Relaxed surfaces of ScTb2Se3 (P-3m1)

Miller indices refer to the conventional cell with roughly a = 4.0 Å, c = 9.8 Å. A slab's termination, or an adsorbate's site, needn't be the most stable one. Unless it was free, the lattice is the bulk crystal's, which may come from another functional.

A (01-12) slab (5 Sc, 15 Se and 10 Tb atoms), relaxed in r2SCAN:
30
Lattice="3.999 0 0 0 12.0449 0 0 0 26.873" pbc="T T F"
Se 0 3.999 7.431
Se 0 8.144 7.446
Se 0 11.917 7.596
Tb 2 6.069 7.903
Tb 2 1.954 7.988
Sc 2 10.004 8.03
Sc 0 0.014 10.408
Tb 0 3.942 10.414
Tb 0 8.061 10.407
Se 2 6 10.644
Se 2 10.15 10.629
Se 2 1.882 10.75
Se 0 0.096 13.411
Sc 2 1.992 13.436
Tb 2 5.952 13.437
Se 0 8.014 13.436
Tb 2 10.076 13.436
Se 0 3.887 13.462
Se 2 2.101 16.123
Se 2 5.878 16.244
Se 2 10.028 16.229
Tb 0 0.041 16.459
Sc 0 3.969 16.465
Tb 0 7.967 16.466
Sc 2 6.024 18.843
Tb 2 2.029 18.885
Tb 2 9.959 18.97
Se 0 4.111 19.277
Se 0 7.884 19.427
Se 0 12.029 19.441
